Relaxed structures from a DFT study of the aqueous equilibrium [Fe(OH)(H2O)5]²⁺ ⇌ [Fe(OH)2(H2O)4]⁺ + H⁺

They can include metastable forms and fragments. Learned potentials proposed many of the starting structures.

A dissolved species (1 Fe, 11 H and 6 O atoms, charge +2, sextet), relaxed in B3LYP-D4 in a continuum of water:
18
pbc="F F F"
Fe 0.073 -0.231 -0.157
O -1.5 0.406 -1.384
O -1.198 -1.33 1.084
O -0.502 1.405 1.113
O 1.676 -0.398 1.179
O 0.505 -1.675 -1.184
O 1.253 1.215 -1.131
H -2.178 0.984 -0.995
H -1.971 -0.284 -1.882
H -1.112 -2.297 1.026
H -1.194 -1.11 2.032
H -0.215 2.285 0.816
H -1.446 1.491 1.33
H 1.538 -0.043 2.073
H 2.065 -1.282 1.288
H 0.989 -1.584 -2.021
H 1.007 1.409 -2.052
H 2.21 1.041 -1.134

A dissolved species (1 Fe, 9 H and 5 O atoms, charge +2, sextet), relaxed in B3LYP-D4 in a continuum of water:
15
pbc="F F F"
Fe -0.067 0.184 -0.255
O 0.204 0.801 -1.921
O 1.173 -1.237 0.486
O -1.372 -1.352 -0.698
O -1.657 1.07 0.652
O 1.082 1.554 0.783
H -1.517 1.659 1.414
H 0.933 0.488 -2.486
H 1.865 1.909 0.327
H 1.17 -2.129 0.095
H -1.523 -2.055 -0.042
H 1.356 1.35 1.695
H -2.467 0.556 0.821
H 2.097 -1.008 0.694
H -1.276 -1.788 -1.563

A dissolved species (1 Fe, 11 H and 6 O atoms, charge +2, sextet), relaxed in B3LYP-D4 in a continuum of water:
18
pbc="F F F"
Fe 0.308 0.248 0.191
O 1.102 -1.555 -0.563
O -0.027 -0.692 2.016
O -0.822 1.873 0.867
O 0.272 1.037 -1.738
O 1.921 0.984 0.635
O -1.598 -0.62 -0.326
H 0.775 -2.373 -0.148
H 1.02 -1.688 -1.523
H 0.748 -0.944 2.547
H -0.649 -1.44 2.046
H -1.52 1.675 1.516
H -1.234 2.43 0.184
H 1.124 1.256 -2.151
H -0.268 0.594 -2.415
H 2.75 0.514 0.444
H -1.599 -1.305 -1.016
H -2.304 0.005 -0.566

A dissolved species (1 Fe, 9 H and 5 O atoms, charge +2, sextet), relaxed in B3LYP-D4 in a continuum of water:
15
pbc="F F F"
Fe 0.208 0.104 0.271
O 1.177 1.139 1.379
O -1.592 0.17 1.285
O 0.258 -1.856 0.804
O 1.699 -0.392 -1.066
O -0.722 1.061 -1.249
H -0.544 -2.3 1.132
H 1.254 2.103 1.266
H 2.378 0.278 -1.255
H -0.402 0.98 -2.164
H -1.833 1.018 1.698
H 0.745 -2.495 0.254
H 1.458 -0.797 -1.918
H -1.692 1.146 -1.273
H -2.391 -0.16 0.837

A dissolved species with 12 outer waters (1 Fe, 35 H and 18 O atoms, charge +2, sextet), relaxed in B3LYP-D4 in a continuum of water:
54
pbc="F F F"
Fe 0.6 -0.861 -0.56
O -0.711 -0.876 -2.141
O -0.898 -1.667 0.627
O -0.163 1.045 -0.07
O 1.863 -0.671 1.119
O 1.297 -2.595 -0.937
O 2.011 0.112 -1.712
H -1.54 -0.327 -2.008
H -1.031 -1.791 -2.389
H -0.976 -2.647 0.583
H -1.09 -1.347 1.55
H 0.415 1.658 0.457
H -1.07 1.062 0.36
H 1.5 -0.232 1.936
H 2.228 -1.559 1.381
H 1.775 -2.687 -1.777
H 1.683 0.666 -2.484
H 2.641 0.666 -1.189
O 1.433 2.686 1.351
H 2.308 2.451 0.963
H 1.338 3.647 1.272
O 2.742 -3.196 1.287
H 2.241 -3.784 1.874
H 2.253 -3.209 0.428
O -1.598 -3.329 -2.728
H -2.56 -3.331 -2.846
H -1.436 -3.809 -1.884
O -1.479 -0.517 2.951
H -0.651 -0.035 3.196
H -1.773 -0.992 3.743
O 0.917 0.75 3.201
H 1.455 0.779 4.007
H 1.072 1.602 2.73
O -2.902 0.615 -1.786
H -2.947 0.695 -0.809
H -2.474 1.45 -2.066
O -3.332 3.605 1.719
H -2.63 4.088 2.183
H -3.524 4.15 0.939
O -2.593 1.065 0.978
H -2.856 1.968 1.278
H -2.422 0.535 1.787
O -0.709 -4.234 -0.275
H -0.529 -5.106 0.106
H 0.167 -3.847 -0.535
O -0.935 2.591 -2.269
H -0.596 2.148 -1.458
H -0.959 3.538 -2.061
O 1.101 1.529 -3.75
H 0.364 2.036 -3.329
H 1.727 2.197 -4.068
O 3.519 1.355 0.188
H 4.486 1.403 0.242
H 3.249 0.56 0.695

A dissolved species with 12 outer waters (1 Fe, 35 H and 18 O atoms, charge +2, sextet), relaxed in B3LYP-D4 in a continuum of water:
54
pbc="F F F"
Fe -0.299 -0.063 -0.489
O -1.903 0.401 -1.772
O -1.601 -1.169 0.718
O -0.845 1.717 0.422
O 1.206 -0.294 0.909
O 0.138 -1.613 -1.486
O 1.074 1.107 -1.595
H -2.766 0.662 -1.323
H -2.105 -0.382 -2.35
H -1.335 -2.118 0.722
H -1.665 -0.877 1.669
H -0.188 2.247 0.947
H -1.702 1.762 0.921
H 1.055 0.088 1.814
H 1.537 -1.223 1.041
H 0.976 -1.555 -1.995
H 0.596 1.648 -2.287
H 1.708 0.5 -2.064
O 2.071 -2.818 1.172
H 2.307 -3.125 2.061
H 1.248 -3.303 0.918
O -0.588 2.421 -3.202
H -1.258 1.785 -2.87
H -0.532 2.261 -4.157
O -4.162 1.103 -0.595
H -4.778 0.356 -0.553
H -3.913 1.289 0.34
O 4.041 -2.127 -0.672
H 3.378 -2.414 -0.002
H 4.655 -1.554 -0.188
O -1.761 -0.202 3.207
H -0.865 0.173 3.394
H -2.004 -0.749 3.969
O 0.741 0.854 3.308
H 1.387 0.733 4.02
H 0.856 1.777 2.973
O -3.128 1.71 1.866
H -2.783 1.048 2.513
H -3.358 2.503 2.374
O -0.35 -3.591 0.213
H -0.701 -4.433 -0.111
H -0.144 -3.036 -0.587
O 0.96 3.114 1.853
H 0.78 4.049 2.033
H 1.71 3.085 1.199
O 2.603 -0.852 -2.569
H 3.016 -0.946 -3.44
H 3.209 -1.288 -1.911
O -2.035 -1.949 -3.086
H -1.166 -2.018 -2.617
H -1.817 -1.922 -4.03
O 2.758 2.787 -0.112
H 3.538 2.267 0.136
H 2.203 2.175 -0.648

A dissolved species with 12 outer waters (1 Fe, 35 H and 18 O atoms, charge +2, sextet), relaxed in B3LYP-D4 in a continuum of water:
54
pbc="F F F"
Fe 0.251 -0.41 0.257
O -1.446 -0.418 -0.897
O -0.562 -1.918 1.419
O -0.756 0.926 1.538
O 1.824 -0.089 1.586
O 1.21 -1.671 -0.774
O 1.016 1.257 -0.792
H -1.772 0.401 -1.36
H -1.518 -1.167 -1.557
H -0.09 -2.785 1.324
H -0.816 -1.776 2.369
H -0.66 1.884 1.321
H -1.684 0.762 1.831
H 1.623 -0.237 2.557
H 2.637 -0.588 1.349
H 1.146 -1.587 -1.753
H 0.732 1.304 -1.748
H 2.021 1.262 -0.811
O -2.312 1.69 -2.315
H -2.398 2.566 -1.847
H -3.146 1.546 -2.789
O -0.156 3.366 0.518
H 0.429 3.994 0.967
H 0.424 2.787 -0.031
O -3.19 0.349 2.611
H -3.857 -0.099 2.067
H -3.663 1.073 3.053
O 0.977 -3.98 0.615
H 0.5 -4.684 0.15
H 1.147 -3.281 -0.065
O -1.395 -1.307 3.895
H -2.136 -0.728 3.602
H -1.785 -1.989 4.463
O 1.224 -0.467 4.14
H 0.268 -0.701 4.161
H 1.3 0.353 4.652
O -1.573 -2.33 -2.743
H -0.7 -2.113 -3.148
H -1.467 -3.219 -2.371
O 3.67 1.2 -0.922
H 4.092 1.821 -0.31
H 3.879 0.304 -0.567
O -2.333 4.038 -1.006
H -3.092 4.156 -0.416
H -1.561 3.888 -0.409
O 3.73 -1.353 0.092
H 2.887 -1.656 -0.337
H 4.319 -2.119 0.145
O 0.163 1.34 -3.33
H 0.479 2.061 -3.896
H -0.789 1.528 -3.135
O 0.837 -1.307 -3.514
H 0.642 -0.342 -3.595
H 1.428 -1.535 -4.247
